Relaxed structures: SnRhF6

In SnRhF6, every Sn atom was replaced by Ge or Pb. Each began in the structure of SnRhF6, and the atoms and the lattice relaxed within its symmetry.

SnRhF6 (R-3), unstable to distortion according to a learned potential, relaxed in PBEsol (VASP):
{"group": "R-3", "cell": {"a": 5.372, "c": 14.202}, "sites": [["F", "18f", 0.0027, 0.6143, 0.7498], ["Rh", "3a", 0, 0, 0], ["Sn", "3b", 0, 0, 0.5]]}

GeRhF6 (R-3), spin-polarized, unstable to distortion according to a learned potential, relaxed in PBEsol (VASP):
{"group": "R-3", "cell": {"a": 5.024, "c": 13.609}, "sites": [["F", "18f", 0.0163, 0.3064, 0.5773], ["Ge", "3b", 0, 0, 0.5], ["Rh", "3a", 0, 0, 0]]}

PbRhF6 (R-3), spin-polarized, relaxed in r2SCAN (VASP):
{"group": "R-3", "cell": {"a": 5.251, "c": 15.132}, "sites": [["F", "18f", 0.0185, 0.3931, 0.592], ["Pb", "3b", 0, 0, 0.5], ["Rh", "3a", 0, 0, 0]]}

PbRhF6 (R-3), spin-polarized, relaxed in PBEsol (VASP):
{"group": "R-3", "cell": {"a": 5.314, "c": 15.076}, "sites": [["F", "18f", 0.0273, 0.3892, 0.5922], ["Pb", "3b", 0, 0, 0.5], ["Rh", "3a", 0, 0, 0]]}

PbRhF6 (R-3), held on the lattice of SnRhF6, spin-polarized, relaxed in r2SCAN (VASP):
{"group": "R-3", "cell": {"a": 5.247, "c": 14.396}, "sites": [["F", "18f", 0.01, 0.613, 0.5904], ["Pb", "3b", 0, 0, 0.5], ["Rh", "3a", 0, 0, 0]]}

PbRhF6 (R-3), held on the lattice of SnRhF6, spin-polarized, relaxed in PBEsol (VASP):
{"group": "R-3", "cell": {"a": 5.369, "c": 14.208}, "sites": [["F", "18f", 0.0223, 0.3948, 0.5899], ["Pb", "3b", 0, 0, 0.5], ["Rh", "3a", 0, 0, 0]]}
